Relaxed structures from a DFT study of an O vacancy near the interface of amorphous HfO2 on amorphous In2O3

They can include metastable forms and reference structures, such as a clean host or a free molecule. Learned potentials proposed many of the starting structures, and made any amorphous part.

A reaction's end (H2Hf40In52O157), relaxed in r2SCAN:
251
Lattice="11 0 0 0 11 0 0 0 26.2338" pbc="T T T"
O 10.902 9.467 0.012
Hf 7.712 8.075 0.19
O 5.843 9.41 0.202
O 10.928 4.453 0.279
O 9.516 7.139 0.257
Hf 5.417 5.523 0.364
In 9.789 0.156 0.575
O 1.145 0.806 0.565
O 3.737 6.48 0.563
In 1.627 5.677 0.722
O 7.698 0.976 0.786
O 2.681 3.664 0.891
O 2.79 9.671 1.139
H 6.145 2.486 1.231
In 5.819 0.214 1.33
In 0.739 2.841 1.371
In 4.312 8.291 1.456
O 4.031 1.295 1.63
H 5.978 3.098 1.641
O 8.631 9.398 1.579
O 6.416 7.209 1.685
In 8.227 3.025 1.842
O 9.971 1.8 1.914
In 10.665 8.419 1.951
O 5.365 4.631 2.195
O 1.292 7.186 2.252
In 2.148 0.142 2.473
In 3.763 3.135 2.726
O 0.803 4.609 2.719
O 8.276 4.904 2.753
O 1.818 2.096 3.167
O 0.194 10.24 3.165
O 5.816 10.215 3.202
O 4.11 7.594 3.441
In 7.622 9.013 3.356
In 6.532 5.892 3.469
In 10.102 5.463 3.618
O 7.726 2.134 3.675
O 9.611 7.598 3.654
In 9.772 1.067 3.894
In 2.268 6.533 3.962
O 3.21 4.586 4.234
O 4.616 2.125 4.503
O 10.114 3.153 4.469
O 2.75 10.575 4.51
In 6.364 0.817 4.627
In 1.217 3.541 4.602
O 6.949 7.568 4.642
O 8.279 10.551 4.664
In 4.28 9.047 4.933
O 0.738 5.576 5.225
In 0.85 9.761 5.234
O 6.428 4.81 5.409
In 8.272 3.495 5.51
O 2.196 8.054 5.495
O 9.092 5.485 5.642
O 10.719 0.604 5.7
In 4.57 3.895 5.696
In 8.94 7.565 5.741
In 3.283 0.96 6.079
O 5.162 10.735 6.118
O 7.437 1.732 6.325
O 1.906 2.656 6.373
O 10.303 9.011 6.517
In 8.924 10.767 6.705
O 4.667 8.009 6.759
In 10.688 5.092 7.049
In 6.106 6.329 7.117
O 4.207 5.328 7.218
O 4.364 2.47 7.316
In 2.792 6.983 7.265
O 7.569 7.903 7.255
O 9.739 3.196 7.389
In 0.371 1.661 7.516
O 1.917 10.962 7.507
In 6.069 1.387 7.862
O 1.625 5.2 7.993
In 5.756 9.322 8.065
O 7.402 10.689 8.194
O 10.115 6.623 8.325
O 10.138 0.186 8.429
In 2.985 3.687 8.456
O 7.343 5.146 8.573
In 0.271 9.3 8.621
O 1.725 7.834 8.788
O 4.691 0.027 8.966
In 8.259 7.185 9.16
O 5.95 7.565 9.191
O 1.565 2.238 9.309
In 8.728 3.486 9.308
In 2.638 0.366 9.573
O 6.645 2.402 9.598
In 0.75 6.089 9.732
O 9.521 8.897 9.763
O 10.506 4.382 9.878
In 8.618 10.838 10.039
O 4.055 4.244 10.114
In 6.061 4.513 10.155
O 1.292 10.071 10.477
O 9.364 1.835 10.641
In 5.566 0.837 10.86
O 6.607 9.991 10.874
In 0.377 2.923 11.063
In 5.673 7.98 11.238
O 3.586 1.124 11.33
O 7.874 4.287 11.27
O 7.915 7.314 11.252
O 3.569 7.419 11.262
O 1.669 4.766 11.496
O 0.451 7.175 11.471
O 5.744 5.861 11.77
In 1.999 8.628 11.82
In 9.68 8.286 11.867
In 3.663 5.402 11.95
O 9.007 10.309 12.096
In 8.29 2.608 12.412
O 6.74 1.213 12.486
O 0.97 1.63 12.72
O 10.244 3.709 12.846
In 7.698 5.831 12.767
In 3.053 2.214 13.035
In 0.246 5.533 12.959
O 4.445 3.694 13.109
O 5.825 8.671 13.246
In 7.167 10.27 13.222
In 10.534 0.046 13.257
O 0.195 9.079 13.313
O 9.517 6.787 13.44
O 3.104 9.057 13.546
O 9.286 1.593 14
O 7.213 3.52 14.149
O 1.599 3.963 14.215
O 3.99 6.078 14.178
O 3.655 0.998 14.598
Hf 0.129 2.68 14.596
O 6.73 6.033 14.589
Hf 4.509 8.094 14.738
O 8.699 9.24 14.706
Hf 5.395 4.338 14.792
O 0.795 6.456 14.76
In 2.236 10.417 14.817
O 6.899 0.365 15.136
O 0.511 0.562 15.112
Hf 10.44 8.042 15.132
Hf 2.434 5.513 15.53
Hf 7.944 2.225 15.589
O 9.693 3.668 15.635
O 1.202 8.833 15.741
O 3.594 3.853 15.926
O 6.131 8.411 15.9
O 3.851 9.758 16.088
Hf 4.926 0.624 16.187
O 5.906 2.614 16.236
O 9.255 6.554 16.293
Hf 7.154 6.841 16.441
O 3.34 7.18 16.353
Hf 8.087 10.088 16.473
O 9.141 0.849 16.566
O 0.895 2.452 16.596
O 5.698 5.362 16.703
O 10.068 9.423 16.9
Hf 9.407 4.752 17.285
Hf 0.093 0.747 17.366
O 1.747 5.059 17.379
Hf 2.277 8.522 17.399
O 8.048 3.241 17.451
O 6.253 10.719 17.465
O 3.669 1.168 17.623
Hf 2.579 3.118 17.635
O 7.855 8.373 17.761
O 1.536 10.414 17.877
Hf 6.246 3.985 17.981
O 7.65 5.615 18.24
O 0.662 7.489 18.154
O 4.411 3.432 18.547
O 10.618 4.438 18.785
Hf 9.91 8.612 18.783
O 8.479 10.382 18.798
O 1.509 1.661 18.943
O 10.096 1.531 19.014
Hf 6.574 9.655 19.098
O 3.168 9.02 19.233
Hf 2.927 0.137 19.366
Hf 1.222 5.814 19.37
O 5.841 7.818 19.389
O 2.143 3.876 19.63
O 3.162 6.253 19.595
O 9.089 7.156 19.884
O 4.973 10.711 19.882
Hf 0.255 2.903 20.105
O 6.154 4.44 20.078
Hf 7.155 6.383 20.203
O 10.502 9.856 20.241
Hf 8.961 0.564 20.401
Hf 4.107 3.635 20.515
Hf 4.037 7.645 20.546
O 7.221 1.757 20.562
O 0.546 7.382 20.691
O 3.667 1.672 20.786
O 7.194 10.197 21.035
O 0.306 4.888 21.173
O 1.935 10.713 21.211
O 9.607 2.442 21.313
O 8.443 5.103 21.28
Hf 5.641 0.738 21.51
O 5.5 6.612 21.536
Hf 0.863 9.064 21.744
Hf 7.453 3.453 21.782
Hf 9.905 6.51 21.817
O 1.109 2.422 21.977
O 3.219 4.68 21.969
O 7.815 7.567 21.958
O 5.397 2.804 22.126
O 2.798 8 22.1
O 9.342 0.075 22.352
O 10.024 8.497 22.644
O 4.271 10.868 22.698
Hf 2.502 1.033 22.805
Hf 8.057 9.509 22.851
Hf 1.328 4.416 22.992
Hf 10.258 1.727 23.239
O 6.481 4.722 23.193
O 0.576 6.394 23.266
Hf 6.554 6.731 23.391
O 6.804 0.264 23.468
O 8.224 2.705 23.452
Hf 4.449 4.372 23.617
O 6.178 8.767 23.614
O 0.841 0.548 23.817
O 3.045 2.77 23.81
O 10.74 3.604 23.917
O 9.09 6.29 23.857
O 1.162 8.973 23.854
O 4.61 6.394 24.038
Hf 2.637 7.252 24.069
O 2.524 5.185 24.446
Hf 5.042 10.235 24.493
Hf 10.475 7.831 24.694
O 8.57 8.979 24.797
O 3.177 0.392 24.852
O 3.529 8.877 24.943
O 9.351 1.039 24.99
Hf 7.446 1.712 25.018
In 9.398 4.715 25.181
O 5.525 1.057 25.523
O 5 3.881 25.533
O 6.841 6.489 25.474
O 1.255 7.287 25.649
Hf 1.806 10.082 25.552
In 3.609 2.194 25.875
O 7.918 3.537 26.051

A reaction's end (H2Hf40In52O157), relaxed in r2SCAN:
251
Lattice="11 0 0 0 11 0 0 0 26.2338" pbc="T T T"
O 10.866 9.509 0.018
O 9.52 7.145 0.242
Hf 7.677 8.161 0.207
O 5.902 9.498 0.196
Hf 5.52 5.551 0.313
O 10.985 4.588 0.419
O 3.834 6.517 0.525
In 9.827 0.249 0.617
O 1.067 0.855 0.589
In 1.785 5.726 0.558
O 7.744 0.872 0.7
O 2.699 3.664 0.999
O 2.761 9.672 1.114
In 5.773 0.306 1.41
In 0.731 2.909 1.415
O 6.409 7.182 1.598
In 4.278 8.28 1.579
O 3.881 1.279 1.666
O 8.62 9.279 1.695
O 9.852 2.007 1.897
In 10.685 8.325 1.895
In 7.871 2.933 1.985
H 6.125 2.315 2.124
O 5.491 4.621 2.095
O 1.497 7.254 2.089
In 2.124 0.147 2.456
In 4.105 3.128 2.673
O 0.957 4.744 2.924
H 6.89 0.233 2.972
O 8.162 4.787 3
O 5.165 9.66 3
O 0.162 10.205 3.065
O 1.341 1.94 3.284
In 7.289 9.281 3.287
In 6.319 5.997 3.465
O 4.238 7.155 3.519
In 10.069 5.338 3.579
In 2.261 6.367 3.809
O 10.098 7.45 3.768
In 10.192 1.394 3.892
O 8.089 2.075 4.03
O 3.416 4.38 4.238
O 7.136 7.62 4.43
O 4.604 1.972 4.515
O 2.644 10.546 4.518
O 10.323 3.385 4.713
In 1.462 3.564 4.685
In 6.443 0.907 4.781
In 4.164 8.92 4.822
In 0.747 9.576 5.025
O 7.904 10.339 5.021
O 2.192 8.019 5.271
O 6.394 4.999 5.418
In 8.264 3.632 5.511
O 1.244 5.55 5.6
In 8.904 7.569 5.572
O 10.648 0.478 5.688
O 9.215 5.525 5.674
In 4.789 3.69 5.796
In 3.223 0.816 6.118
O 5.103 10.644 6.123
O 6.775 2.377 6.348
O 1.853 2.481 6.403
O 10.365 8.866 6.489
O 4.589 7.889 6.657
In 9.004 10.512 6.737
In 2.612 6.703 6.997
In 10.722 4.999 7.053
O 4.17 5.164 7.235
In 6.006 6.313 7.173
O 7.569 7.863 7.17
O 4.218 2.308 7.409
O 9.668 3.132 7.439
In 0.327 1.581 7.528
O 1.882 10.87 7.608
In 5.714 9.317 7.867
In 6 1.379 7.975
O 1.565 4.995 8.143
O 7.388 10.751 8.111
O 10.137 0.105 8.428
O 10.094 6.476 8.378
In 2.981 3.592 8.53
O 7.283 5.128 8.604
O 1.709 7.674 8.586
In 0.382 9.247 8.59
O 4.694 10.943 9.019
In 8.262 7.176 9.088
O 5.944 7.636 9.113
O 1.515 2.155 9.353
In 8.716 3.505 9.351
In 2.648 0.328 9.609
O 6.606 2.369 9.692
In 0.744 6.041 9.746
O 9.552 8.868 9.693
O 10.466 4.355 10.011
In 8.615 10.806 10.022
O 4.045 4.188 10.173
In 6.04 4.47 10.203
O 1.346 9.96 10.447
O 9.322 1.806 10.634
In 5.553 0.789 10.932
O 6.663 9.996 10.867
In 0.36 2.861 11.098
O 7.918 7.306 11.189
In 5.678 7.998 11.174
O 7.848 4.269 11.309
O 3.57 7.426 11.257
O 3.575 1.122 11.358
O 1.679 4.729 11.541
O 0.468 7.149 11.462
O 5.736 5.892 11.742
In 9.695 8.264 11.81
In 2 8.598 11.884
In 3.659 5.415 11.969
O 9.038 10.281 12.07
In 8.28 2.587 12.437
O 6.74 1.179 12.537
O 0.957 1.584 12.748
In 7.673 5.866 12.753
O 10.235 3.676 12.88
In 0.223 5.505 12.953
In 3.028 2.253 13.061
O 4.463 3.7 13.115
O 5.838 8.661 13.201
In 7.204 10.241 13.244
O 0.215 9.045 13.297
O 9.504 6.795 13.41
In 10.479 10.983 13.36
O 3.134 9.084 13.561
O 9.272 1.575 14.024
O 7.213 3.508 14.172
O 1.611 3.932 14.225
O 3.981 6.092 14.165
O 3.658 1.023 14.61
Hf 0.126 2.663 14.614
O 6.714 6.04 14.585
O 0.785 6.439 14.747
Hf 4.532 8.102 14.729
O 8.758 9.316 14.678
Hf 5.403 4.335 14.808
In 2.254 10.442 14.837
O 0.51 0.557 15.148
Hf 10.451 8.037 15.135
O 6.902 0.364 15.16
Hf 2.437 5.519 15.53
Hf 7.941 2.222 15.618
O 9.691 3.656 15.653
O 1.21 8.838 15.724
O 6.186 8.446 15.85
O 3.6 3.87 15.932
O 3.872 9.766 16.09
Hf 4.934 0.637 16.203
O 5.905 2.621 16.257
O 9.237 6.551 16.268
O 3.352 7.194 16.34
Hf 7.157 6.852 16.453
Hf 8.089 10.089 16.494
O 9.146 0.848 16.593
O 0.9 2.465 16.61
O 5.705 5.374 16.712
O 10.057 9.384 16.898
Hf 9.403 4.757 17.293
Hf 0.098 0.779 17.407
O 1.749 5.074 17.376
Hf 2.283 8.538 17.394
O 8.046 3.249 17.474
O 6.256 10.737 17.49
O 3.671 1.187 17.634
Hf 2.579 3.139 17.654
O 7.844 8.384 17.766
O 1.535 10.432 17.872
Hf 6.248 4.003 18.006
O 0.67 7.501 18.132
O 7.658 5.631 18.247
O 4.407 3.462 18.559
O 10.617 4.468 18.791
Hf 9.928 8.631 18.809
O 8.492 10.392 18.815
O 10.089 1.572 19.037
O 1.505 1.687 18.957
Hf 6.58 9.684 19.128
O 3.17 9.053 19.212
Hf 2.931 0.165 19.381
Hf 1.217 5.842 19.375
O 5.841 7.847 19.375
O 2.138 3.907 19.642
O 3.157 6.283 19.58
O 9.073 7.194 19.895
O 4.967 10.719 19.92
Hf 0.248 2.94 20.135
O 6.143 4.477 20.084
Hf 7.153 6.411 20.214
O 10.518 9.908 20.239
Hf 8.949 0.609 20.426
Hf 4.098 3.68 20.531
Hf 4.037 7.681 20.522
O 7.21 1.801 20.585
O 0.524 7.425 20.654
O 3.679 1.714 20.778
O 7.198 10.247 21.054
O 0.297 4.92 21.187
O 1.94 10.762 21.218
O 9.593 2.494 21.332
O 8.439 5.138 21.284
Hf 5.629 0.779 21.542
O 5.487 6.652 21.518
Hf 0.859 9.107 21.729
Hf 7.456 3.491 21.819
Hf 9.909 6.537 21.831
O 1.1 2.478 22
O 3.204 4.729 21.994
O 7.808 7.6 21.976
O 5.38 2.854 22.149
O 2.796 8.063 22.057
O 9.341 0.126 22.368
O 10.018 8.532 22.627
O 4.264 10.946 22.744
Hf 2.482 1.071 22.837
Hf 8.053 9.562 22.877
Hf 1.322 4.455 23.029
O 6.473 4.777 23.196
O 0.643 6.461 23.223
Hf 10.243 1.796 23.28
Hf 6.518 6.797 23.38
O 6.795 0.318 23.512
O 8.219 2.757 23.484
Hf 4.455 4.397 23.622
O 6.165 8.827 23.616
O 0.825 0.606 23.834
O 3.011 2.824 23.827
O 1.156 9.045 23.815
O 9.19 6.296 23.871
O 10.752 3.671 24.007
O 4.589 6.428 24.008
Hf 2.638 7.318 24.019
O 2.497 5.237 24.523
Hf 5.048 10.293 24.553
Hf 10.465 7.883 24.677
O 8.583 9.013 24.792
O 3.148 0.433 24.896
O 3.528 8.927 24.896
O 9.378 1.13 25.008
Hf 7.442 1.769 25.08
In 9.403 4.794 25.328
O 6.909 6.54 25.416
O 4.976 3.901 25.523
O 5.497 1.134 25.597
O 1.277 7.404 25.606
Hf 1.788 10.082 25.561
In 3.582 2.238 25.887
O 7.869 3.599 26.138

A reaction's end (Hf40In52O157), relaxed in r2SCAN:
249
Lattice="11 0 0 0 11 0 0 0 26.2338" pbc="T T T"
Hf 7.681 8.061 0.222
O 9.555 7.147 0.269
O 5.792 9.271 0.286
Hf 5.841 5.264 0.368
O 10.977 4.56 0.455
In 1.882 5.595 0.458
O 4.078 6.176 0.539
O 1.06 0.854 0.592
In 9.819 0.216 0.685
O 7.446 1.244 0.916
O 2.685 3.618 0.913
O 2.78 9.763 1.075
In 3.984 8.1 1.29
In 5.726 0.121 1.36
In 0.707 2.893 1.476
O 8.571 9.508 1.509
O 4.012 1.294 1.624
O 6.742 6.815 1.574
In 10.901 8.277 1.813
O 9.856 1.92 1.968
In 7.866 3.08 1.974
O 1.805 7.238 1.974
O 5.741 4.173 2.129
In 2.143 0.188 2.467
In 3.888 3.099 2.729
O 0.983 4.79 2.921
O 0.235 10.16 3.005
O 1.788 2.136 3.181
O 8.212 4.796 3.151
O 4.416 7.417 3.324
O 5.828 10.274 3.295
In 7.719 9.263 3.358
In 6.367 6.018 3.49
In 10.13 5.405 3.594
O 10.073 7.53 3.634
O 7.76 2.118 3.826
In 2.376 6.371 3.804
In 9.803 1.229 3.984
O 3.455 4.534 4.231
O 4.524 2.024 4.537
O 7.235 7.668 4.472
O 2.752 10.539 4.47
O 10.236 3.241 4.578
In 6.32 0.861 4.743
In 1.382 3.574 4.704
In 4.298 8.977 4.823
O 8.263 10.685 4.801
In 0.831 9.594 5.011
O 2.288 7.998 5.209
In 8.197 3.682 5.365
O 6.388 5.066 5.415
O 1.176 5.56 5.574
O 10.779 0.478 5.667
O 9.299 5.486 5.651
In 8.994 7.508 5.686
In 4.795 3.726 5.798
In 3.233 0.854 6.117
O 5.144 10.652 6.15
O 6.793 2.389 6.277
O 1.877 2.536 6.408
O 10.427 8.87 6.462
O 4.631 7.911 6.651
In 9.068 10.507 6.741
In 2.621 6.716 6.99
In 10.735 4.956 7.122
O 4.182 5.184 7.246
In 6.012 6.339 7.221
O 7.601 7.906 7.199
O 4.254 2.328 7.414
O 9.71 3.096 7.436
In 0.365 1.593 7.536
O 1.93 10.893 7.605
In 6.057 1.411 7.944
In 5.73 9.334 7.918
O 1.603 5.028 8.15
O 7.434 10.763 8.082
O 10.114 6.526 8.336
O 10.185 0.1 8.437
In 3.014 3.61 8.538
O 7.315 5.15 8.609
O 1.747 7.699 8.594
In 0.418 9.265 8.611
O 4.737 10.976 9.019
In 8.285 7.183 9.116
O 5.955 7.631 9.136
In 8.726 3.481 9.331
O 1.547 2.175 9.364
In 2.682 0.346 9.608
O 6.656 2.389 9.676
In 0.761 6.078 9.743
O 9.581 8.872 9.716
O 10.475 4.382 9.96
In 8.642 10.81 10.018
O 4.076 4.182 10.195
In 6.07 4.491 10.205
O 1.367 9.989 10.466
O 9.359 1.81 10.648
In 5.589 0.805 10.907
O 6.681 9.994 10.872
In 0.373 2.897 11.078
O 7.926 7.317 11.214
In 5.69 8 11.198
O 7.874 4.284 11.313
O 3.584 7.43 11.277
O 3.608 1.103 11.37
O 1.682 4.741 11.539
O 0.48 7.164 11.475
O 5.749 5.892 11.769
In 9.703 8.278 11.825
In 2.015 8.612 11.882
In 3.668 5.415 11.964
O 9.04 10.295 12.083
In 8.291 2.596 12.427
O 6.746 1.196 12.537
O 0.971 1.614 12.748
In 7.691 5.862 12.766
O 10.242 3.691 12.873
In 3.049 2.236 13.039
In 0.237 5.519 12.96
O 4.447 3.709 13.136
O 5.829 8.678 13.226
In 7.202 10.253 13.236
In 10.519 0.031 13.299
O 0.204 9.07 13.311
O 9.515 6.804 13.428
O 3.12 9.089 13.578
O 9.272 1.585 14.024
O 7.203 3.528 14.17
O 1.591 3.966 14.245
O 3.986 6.097 14.186
O 3.645 1.034 14.621
Hf 0.122 2.68 14.61
O 6.724 6.053 14.599
Hf 4.521 8.111 14.737
O 8.712 9.283 14.704
Hf 5.393 4.354 14.809
O 0.788 6.469 14.753
In 2.237 10.454 14.838
O 0.496 0.571 15.144
Hf 10.436 8.051 15.126
O 6.886 0.375 15.161
Hf 2.426 5.53 15.532
Hf 7.928 2.234 15.602
O 9.681 3.672 15.646
O 1.189 8.858 15.732
O 6.151 8.448 15.89
O 3.584 3.878 15.95
O 3.849 9.779 16.103
Hf 4.919 0.643 16.202
O 5.89 2.631 16.257
O 9.237 6.566 16.288
O 3.331 7.204 16.353
Hf 7.145 6.862 16.454
Hf 8.074 10.105 16.488
O 9.122 0.868 16.598
O 0.874 2.466 16.62
O 5.689 5.385 16.718
O 10.055 9.443 16.911
Hf 9.395 4.763 17.284
Hf 0.066 0.772 17.401
O 1.712 5.075 17.376
Hf 2.257 8.545 17.387
O 8.032 3.26 17.462
O 6.24 10.745 17.491
O 3.652 1.192 17.642
Hf 2.554 3.143 17.647
O 7.858 8.397 17.769
O 1.512 10.441 17.883
Hf 6.229 3.999 17.993
O 0.64 7.506 18.131
O 7.642 5.632 18.246
O 4.387 3.46 18.563
O 10.588 4.458 18.803
Hf 9.893 8.633 18.789
O 8.467 10.408 18.828
O 1.477 1.688 18.968
O 10.061 1.565 19.064
Hf 6.563 9.69 19.122
O 3.154 9.069 19.202
O 5.834 7.846 19.343
Hf 2.911 0.176 19.368
Hf 1.193 5.833 19.356
O 2.113 3.903 19.644
O 3.128 6.288 19.555
O 9.058 7.191 19.899
O 4.955 10.725 19.923
Hf 0.218 2.931 20.14
O 6.145 4.445 20.088
Hf 7.144 6.397 20.192
O 10.479 9.893 20.249
Hf 8.935 0.589 20.448
Hf 4.082 3.661 20.527
Hf 4.019 7.688 20.478
O 7.195 1.783 20.602
O 0.507 7.402 20.649
O 3.641 1.705 20.8
O 7.186 10.227 21.064
O 0.269 4.893 21.201
O 1.891 10.764 21.215
O 8.429 5.122 21.277
O 9.559 2.478 21.389
O 5.464 6.641 21.453
Hf 5.618 0.766 21.552
Hf 0.832 9.092 21.701
Hf 7.438 3.485 21.816
Hf 9.898 6.518 21.819
O 1.053 2.453 22.013
O 3.174 4.7 21.985
O 7.792 7.571 21.991
O 2.782 8.087 22.02
O 5.363 2.835 22.157
O 9.319 0.108 22.413
O 10.008 8.514 22.623
O 4.222 10.895 22.716
Hf 2.432 1.056 22.817
Hf 8.04 9.532 22.879
Hf 1.307 4.407 23.013
O 6.432 4.787 23.157
O 0.686 6.449 23.185
Hf 10.163 1.777 23.341
Hf 6.42 6.802 23.33
O 6.763 0.333 23.497
O 8.161 2.782 23.546
Hf 4.427 4.38 23.616
O 6.128 8.834 23.573
O 2.982 2.804 23.807
O 1.145 9.041 23.803
O 0.765 0.614 23.885
O 9.267 6.276 23.88
O 4.492 6.438 23.868
Hf 2.586 7.289 23.948
O 10.742 3.637 24.036
O 2.492 5.195 24.521
Hf 4.979 10.229 24.488
Hf 10.465 7.87 24.664
O 3.114 0.42 24.828
O 8.549 8.943 24.783
O 3.475 8.861 24.954
O 9.202 1.112 25.126
Hf 7.302 1.814 25.099
In 9.442 4.805 25.337
O 6.857 6.537 25.329
O 5.108 3.715 25.431
Hf 1.738 10.132 25.517
O 5.457 0.947 25.551
O 1.268 7.327 25.605
In 3.593 2.187 25.872
O 7.76 3.821 26.167
O 10.87 9.492 26.216

A reaction's end (H2Hf40In52O157), relaxed in HSE06:
251
Lattice="11 0 0 0 11 0 0 0 26.2338" pbc="T T T"
O 10.895 9.461 0.022
Hf 7.706 8.052 0.209
O 5.806 9.404 0.228
O 10.944 4.42 0.257
O 9.508 7.15 0.29
Hf 5.405 5.539 0.383
In 9.791 0.151 0.593
O 1.11 0.805 0.571
O 3.719 6.481 0.57
In 1.615 5.651 0.722
O 7.702 0.964 0.784
O 2.673 3.656 0.891
O 2.76 9.693 1.133
H 6.166 2.513 1.19
In 5.817 0.226 1.322
In 0.732 2.824 1.368
In 4.26 8.301 1.433
O 4.043 1.316 1.615
H 5.987 3.106 1.626
O 8.612 9.388 1.595
O 6.391 7.158 1.656
In 8.232 3.013 1.844
O 9.964 1.782 1.945
In 10.665 8.395 1.942
O 5.365 4.626 2.203
O 1.281 7.138 2.25
In 2.122 0.139 2.476
In 3.758 3.138 2.722
O 0.758 4.562 2.714
O 8.294 4.882 2.763
O 0.195 10.209 3.15
O 1.823 2.091 3.153
O 5.845 10.295 3.204
O 4.068 7.68 3.428
In 7.612 9.098 3.373
In 6.568 5.889 3.45
In 10.113 5.467 3.619
O 7.716 2.152 3.677
O 9.676 7.58 3.666
In 9.746 1.1 3.934
In 2.272 6.543 3.961
O 3.2 4.6 4.217
O 4.596 2.159 4.508
O 10.107 3.14 4.524
O 2.705 10.591 4.532
In 6.338 0.867 4.646
In 1.212 3.533 4.585
O 6.998 7.585 4.572
O 8.271 10.597 4.697
In 4.222 9.076 4.956
O 0.747 5.559 5.213
In 0.806 9.734 5.192
O 6.405 4.857 5.404
In 8.244 3.527 5.498
O 2.176 8.049 5.494
O 9.099 5.48 5.63
O 10.714 0.577 5.708
In 4.561 3.924 5.687
In 8.927 7.551 5.71
In 3.258 0.979 6.092
O 5.123 10.755 6.104
O 7.356 1.825 6.32
O 1.875 2.646 6.35
O 10.293 8.989 6.505
In 8.948 10.716 6.72
O 4.65 8.04 6.767
In 10.695 5.087 7.025
O 4.188 5.359 7.2
In 6.078 6.348 7.159
O 7.566 7.882 7.226
O 4.34 2.506 7.315
In 2.778 6.996 7.264
O 9.758 3.212 7.434
In 0.366 1.67 7.52
O 1.925 0.004 7.562
In 6.056 1.434 7.877
O 1.614 5.204 8.001
In 5.747 9.366 8.049
O 7.403 10.72 8.163
O 10.088 6.57 8.327
O 10.143 0.19 8.43
In 2.981 3.712 8.469
O 7.324 5.161 8.602
In 0.312 9.355 8.641
O 1.69 7.831 8.764
O 4.703 0.06 8.967
In 8.264 7.209 9.137
O 5.963 7.624 9.176
O 1.566 2.27 9.322
In 8.746 3.518 9.332
In 2.658 0.416 9.592
O 6.633 2.412 9.618
In 0.716 6.102 9.718
O 9.545 8.91 9.746
O 10.494 4.407 9.957
In 8.616 10.841 10.037
O 4.066 4.289 10.098
In 6.069 4.504 10.176
O 1.352 10.078 10.475
O 9.355 1.845 10.639
O 6.628 10.009 10.845
In 5.588 0.841 10.868
In 0.39 2.94 11.082
O 7.936 7.329 11.225
In 5.686 7.996 11.223
O 3.619 1.159 11.332
O 7.868 4.282 11.3
O 3.591 7.437 11.269
O 1.684 4.782 11.515
O 0.468 7.188 11.459
O 5.756 5.884 11.751
In 9.698 8.293 11.848
In 2.015 8.627 11.815
In 3.675 5.419 11.938
O 9.023 10.306 12.091
In 8.3 2.603 12.422
O 6.769 1.193 12.483
O 0.985 1.633 12.714
In 7.705 5.862 12.74
O 10.262 3.712 12.863
In 0.253 5.538 12.947
In 3.07 2.217 13.047
O 4.441 3.708 13.098
O 5.824 8.699 13.222
In 7.189 10.266 13.227
In 10.544 0.049 13.256
O 0.19 9.088 13.306
O 9.528 6.793 13.41
O 3.097 9.076 13.535
O 9.301 1.587 13.998
O 7.206 3.474 14.159
O 1.612 3.955 14.225
O 3.999 6.084 14.17
O 3.661 0.999 14.601
Hf 0.139 2.679 14.593
O 6.761 5.999 14.567
O 0.801 6.451 14.742
Hf 4.501 8.101 14.72
O 8.701 9.228 14.706
Hf 5.411 4.331 14.781
In 2.246 10.42 14.822
O 6.913 0.354 15.14
O 0.528 0.563 15.101
Hf 10.446 8.038 15.117
Hf 2.443 5.508 15.516
Hf 7.955 2.211 15.595
O 9.694 3.644 15.646
O 1.202 8.839 15.733
O 3.613 3.859 15.923
O 6.126 8.38 15.87
O 3.857 9.757 16.075
Hf 4.938 0.618 16.189
O 5.917 2.597 16.249
O 9.256 6.534 16.282
O 3.331 7.19 16.329
Hf 7.162 6.829 16.423
Hf 8.1 10.076 16.474
O 9.157 0.831 16.567
O 0.909 2.447 16.593
O 5.719 5.348 16.68
O 10.063 9.387 16.9
Hf 9.406 4.739 17.284
Hf 0.107 0.75 17.365
O 1.762 5.053 17.368
Hf 2.272 8.521 17.391
O 8.05 3.233 17.454
O 6.261 10.698 17.459
O 3.679 1.157 17.623
Hf 2.591 3.117 17.627
O 7.843 8.363 17.75
O 1.537 10.409 17.879
Hf 6.25 3.977 17.972
O 0.665 7.482 18.149
O 7.648 5.607 18.234
O 4.42 3.423 18.548
O 10.628 4.428 18.774
Hf 9.91 8.598 18.788
O 8.487 10.361 18.801
O 1.523 1.659 18.935
O 10.113 1.513 19.017
Hf 6.58 9.643 19.096
O 3.181 9.023 19.213
Hf 2.935 0.132 19.364
Hf 1.226 5.805 19.358
O 5.845 7.814 19.4
O 2.154 3.873 19.62
O 3.152 6.271 19.586
O 9.066 7.16 19.894
O 4.986 10.698 19.891
Hf 0.267 2.894 20.1
O 6.159 4.426 20.075
Hf 7.151 6.371 20.212
O 10.503 9.845 20.244
Hf 8.978 0.543 20.406
Hf 4.118 3.614 20.513
Hf 4.032 7.652 20.54
O 7.238 1.743 20.584
O 0.522 7.377 20.676
O 3.676 1.655 20.79
O 7.209 10.184 21.036
O 0.31 4.875 21.16
O 1.94 10.699 21.214
O 9.634 2.406 21.315
O 8.445 5.091 21.278
Hf 5.661 0.721 21.516
O 5.489 6.612 21.528
Hf 0.857 9.05 21.746
Hf 7.447 3.448 21.792
Hf 9.906 6.499 21.82
O 1.127 2.413 21.97
O 3.229 4.661 21.957
O 7.811 7.538 21.988
O 5.405 2.791 22.12
O 2.782 8.005 22.089
O 9.35 0.052 22.358
O 10.018 8.476 22.65
O 4.28 10.873 22.708
Hf 2.519 1.033 22.794
Hf 8.056 9.492 22.858
Hf 1.339 4.407 22.969
Hf 10.27 1.704 23.236
O 6.469 4.727 23.182
O 0.612 6.393 23.227
Hf 6.508 6.738 23.393
O 6.811 0.251 23.47
O 8.237 2.697 23.454
Hf 4.44 4.371 23.62
O 6.163 8.774 23.61
O 0.862 0.535 23.814
O 3.061 2.764 23.809
O 10.762 3.579 23.898
O 9.157 6.256 23.884
O 1.139 8.958 23.865
O 4.582 6.401 24.024
Hf 2.606 7.246 24.063
O 2.527 5.175 24.422
Hf 5.029 10.231 24.503
Hf 10.463 7.812 24.704
O 8.552 8.941 24.8
O 3.183 0.408 24.865
O 3.495 8.888 24.939
O 9.367 1.016 24.993
Hf 7.465 1.689 25.017
In 9.424 4.654 25.157
O 5.54 1.051 25.518
O 5.002 3.893 25.535
O 6.825 6.488 25.46
Hf 1.784 10.112 25.534
O 1.228 7.236 25.642
In 3.634 2.208 25.874
O 7.957 3.504 26.053
